Relaxed point defects in Sn2GeO6 (P321)

Each is one defect in a periodic cell, named by the atoms that it adds and removes. Nearby atoms may have rearranged, and its site needn't be the most stable one. Unless it was free, the lattice is the bulk crystal's, which may come from another functional.

O in place of one Ge atom (Ge8O55Sn18, charge -6), loosely relaxed in r2SCAN:
81
Lattice="4.3066 -7.4593 4.6145 -8.6132 0 4.6145 -4.3066 -7.4593 -4.6145" pbc="T T T"
Sn -3.113 -9.547 -2.598
Sn -2.999 -5.308 -2.365
Sn -6.876 -7.456 -2.318
O -7.229 -9.222 -1.26
O -4.37 -4.071 -1.262
O -3.017 -11.444 -1.198
O -1.325 -9.154 -1.236
O -8.432 -6.543 -1.189
O -1.412 -4.296 -1.217
O -4.398 -9.002 -1.031
O -5.628 -6.549 -0.978
O -2.861 -6.602 -0.812
Sn -1.527 -12.258 -0.014
Sn -5.883 -10.178 -0.021
Sn -1.148 -7.494 0.002
Sn -9.884 -7.415 0.038
Ge -4.307 -7.441 0.013
Sn -5.859 -4.686 0.034
Sn -1.387 -2.527 -0.041
O -5.612 -8.352 1.031
O -2.896 -8.165 1.035
O -0.173 -13.196 1.089
O -4.454 -5.88 1.087
O -1.367 -0.898 1.094
O -7.338 -10.901 1.231
O -1.442 -10.564 1.226
O -8.408 -8.383 1.191
O -7.218 -5.698 1.248
O -9.878 -5.586 1.168
O -3.023 -3.397 1.209
O -5.778 -3.073 1.233
O -2.956 -13.162 1.294
O -4.398 -10.871 1.28
O 0.179 -8.373 1.272
O -1.297 -5.9 1.362
O -0.255 -3.49 1.506
O -11.128 -7.691 1.569
Ge -4.336 -2.49 2.25
Ge -8.614 -9.939 2.289
Ge -0.007 -9.949 2.32
Sn -3.015 -9.747 2.27
Sn -6.929 -7.44 2.289
Sn -2.964 -5.162 2.269
Ge -8.595 -4.859 2.301
Sn -7.394 -12.761 2.386
Ge -4.344 -12.469 2.351
Sn 1.894 -7.569 2.419
Ge 0.078 -5.018 2.43
Sn -7.494 -1.934 2.639
O -7.196 -9.201 3.304
O -1.413 -9.114 3.342
O -8.472 -6.528 3.342
O -7.285 -4.058 3.329
O -4.358 -4.062 3.332
O -7.095 -14.39 3.432
O -5.768 -11.777 3.388
O -8.593 -11.463 3.38
O -3.048 -11.508 3.386
O 3.033 -6.309 3.357
O -5.587 -1.647 3.364
O 1.156 -9.165 3.512
O -4.428 -9.033 3.509
O -2.882 -6.783 3.523
O 0.216 -6.578 3.458
O -5.576 -6.491 3.452
O -1.469 -4.436 3.523
Ge -4.32 -7.437 4.519
Sn -1.203 -7.476 4.615
Sn -5.902 -4.752 4.616
O -7.889 -1.973 4.622
Sn -5.826 -10.159 4.654
O -5.82 -8.188 5.296
O -4.39 -5.857 5.539
O -2.947 -8.153 5.594
O -4.232 -10.768 5.846
O -7.285 -10.813 5.902
O 0.104 -8.334 5.888
O -7.241 -5.75 5.865
O -1.368 -5.817 5.899
O -5.733 -3.146 5.861
O -5.156 -8.977 7.464

O in place of one Ge atom (Ge8O55Sn18, charge +3, atomic moments summing to 0.9 μB), loosely relaxed in r2SCAN:
81
Lattice="4.3066 -7.4593 4.6145 -8.6132 0 4.6145 -4.3066 -7.4593 -4.6145" pbc="T T T"
Sn -3.042 -5.288 -2.394
Sn -3.008 -9.693 -2.283
Sn -6.89 -7.473 -2.309
O -4.591 -4.411 -1.376
O -7.217 -9.226 -1.298
O -1.537 -4.259 -1.323
O -3.08 -11.508 -1.218
O -1.347 -9.148 -1.198
O -8.416 -6.537 -1.209
O -2.917 -6.792 -1.05
O -4.435 -9.035 -1.012
O -5.609 -6.554 -1.027
Sn -1.63 -12.303 -0.075
Sn -1.206 -7.377 -0.081
Sn -5.899 -10.187 -0.005
Sn -9.774 -7.486 -0.001
Ge -4.32 -7.473 0.021
Sn -5.969 -4.787 0.106
Sn -1.492 -2.784 0.083
O -0.163 -13.377 0.965
O -5.62 -8.366 1.044
O 0.265 -8.308 1
O -11.51 -8.16 1.016
O -2.825 -8.134 1.044
O -1.322 -0.92 1.005
O -1.458 -10.622 1.129
O -4.461 -5.933 1.072
O -3.082 -3.442 1.142
O -1.344 -5.753 1.211
O -5.751 -3.087 1.175
O -2.956 -13.199 1.253
O -7.332 -10.858 1.294
O -4.395 -10.871 1.274
O -8.448 -8.384 1.284
O -9.948 -5.846 1.28
O -7.262 -5.747 1.29
O -0.023 -3.399 1.291
Sn 1.751 -7.404 2.148
Sn -3.021 -9.736 2.211
Ge -8.628 -9.954 2.315
Sn -6.891 -7.463 2.339
Sn -3.02 -5.231 2.289
Ge -8.628 -4.956 2.321
Ge -0.012 -4.967 2.315
Ge -4.308 -2.484 2.263
Sn -7.315 -2.221 2.305
Sn -7.345 -12.67 2.357
Ge -4.301 -12.428 2.361
O 0.061 -9.709 3.027
O 0.152 -6.605 3.277
O -4.36 -4.061 3.307
O -5.637 -1.663 3.337
O -5.739 -11.825 3.419
O -8.663 -11.518 3.412
O -2.997 -11.46 3.356
O -1.086 -9.108 3.428
O -8.431 -6.484 3.389
O -1.462 -4.361 3.378
O -7.36 -4.015 3.382
O -7.253 -9.18 3.459
O 1.179 -9.096 3.481
O -4.343 -9.016 3.548
O 2.974 -6.636 3.533
O -8.817 -1.61 3.544
O -7.198 -14.285 3.561
O -2.804 -6.815 3.555
O -5.588 -6.571 3.599
Sn -5.749 -10.171 4.553
Ge -4.248 -7.435 4.598
Sn -5.857 -4.711 4.593
Ge -8.622 -0.051 4.58
Sn -1.128 -7.287 4.721
O -5.542 -8.385 5.635
O -2.832 -8.136 5.616
O -4.403 -5.873 5.628
O 0.172 -8.358 5.839
O -7.16 -10.883 5.879
O -4.303 -10.873 5.851
O -1.354 -5.73 5.928
O -7.208 -5.648 5.861
O -5.748 -3.121 5.872

O in place of one Ge atom (Ge8O55Sn18, charge -5, atomic moments summing to 0.9 μB), loosely relaxed in r2SCAN:
81
Lattice="4.3066 -7.4593 4.6145 -8.6132 0 4.6145 -4.3066 -7.4593 -4.6145" pbc="T T T"
Sn -3.064 -9.671 -2.466
Sn -6.868 -7.45 -2.33
Sn -3.028 -5.212 -2.328
O -7.229 -9.217 -1.265
O -1.321 -9.129 -1.263
O -3.024 -11.458 -1.205
O -8.417 -6.534 -1.192
O -1.439 -4.292 -1.197
O -4.388 -4.022 -1.246
O -4.409 -9.021 -1.027
O -5.634 -6.541 -0.984
O -2.86 -6.68 -0.93
Sn -1.512 -12.259 0.004
Sn -5.892 -10.176 -0.017
Sn -1.15 -7.482 0.002
Sn -9.857 -7.42 0.011
Ge -4.308 -7.439 -0.012
Sn -5.878 -4.679 0.031
Sn -1.445 -2.535 -0.014
O -5.614 -8.339 1.023
O -2.898 -8.151 1.017
O -4.429 -5.865 1.042
O -0.169 -13.194 1.123
O -1.357 -0.897 1.082
O -7.33 -10.902 1.239
O -1.448 -10.544 1.211
O -8.421 -8.372 1.198
O -9.918 -5.68 1.246
O -3.033 -3.397 1.209
O -2.957 -13.156 1.282
O -4.406 -10.865 1.282
O 0.182 -8.352 1.262
O -1.318 -5.892 1.342
O -7.221 -5.673 1.277
O -5.798 -3.072 1.251
O -11.261 -7.859 1.393
O -0.225 -3.502 1.447
Ge -4.333 -2.482 2.247
Ge -4.345 -12.461 2.345
Ge -8.593 -9.943 2.287
Ge -0.023 -9.907 2.309
Sn -3.024 -9.732 2.261
Sn -6.926 -7.432 2.284
Sn -2.978 -5.165 2.276
Ge -8.618 -4.867 2.323
Sn -7.401 -12.772 2.398
Sn 1.915 -7.554 2.428
Ge 0.057 -5.038 2.402
Sn -7.462 -1.954 2.597
O -7.194 -9.187 3.306
O -1.416 -9.091 3.332
O -4.369 -4.061 3.326
O -7.083 -14.404 3.428
O -5.768 -11.797 3.409
O -8.58 -11.453 3.399
O -3.051 -11.495 3.377
O 0.219 -6.572 3.447
O -8.455 -6.514 3.365
O 3.061 -6.3 3.363
O -7.342 -4.005 3.385
O -5.577 -1.649 3.356
O 1.173 -9.149 3.493
O -4.434 -9.026 3.507
O -2.882 -6.778 3.523
O -5.576 -6.491 3.456
O -1.463 -4.418 3.491
Ge -4.315 -7.436 4.522
Sn -5.834 -10.156 4.635
Sn -1.197 -7.457 4.615
Sn -5.9 -4.756 4.612
O -7.763 -1.95 4.696
O -5.786 -8.206 5.339
O -4.389 -5.859 5.541
O -2.939 -8.156 5.585
O -4.27 -10.794 5.849
O -7.289 -10.786 5.905
O 0.111 -8.334 5.877
O -7.233 -5.755 5.868
O -1.373 -5.808 5.897
O -5.707 -3.181 5.881
O -5.09 -8.993 7.549
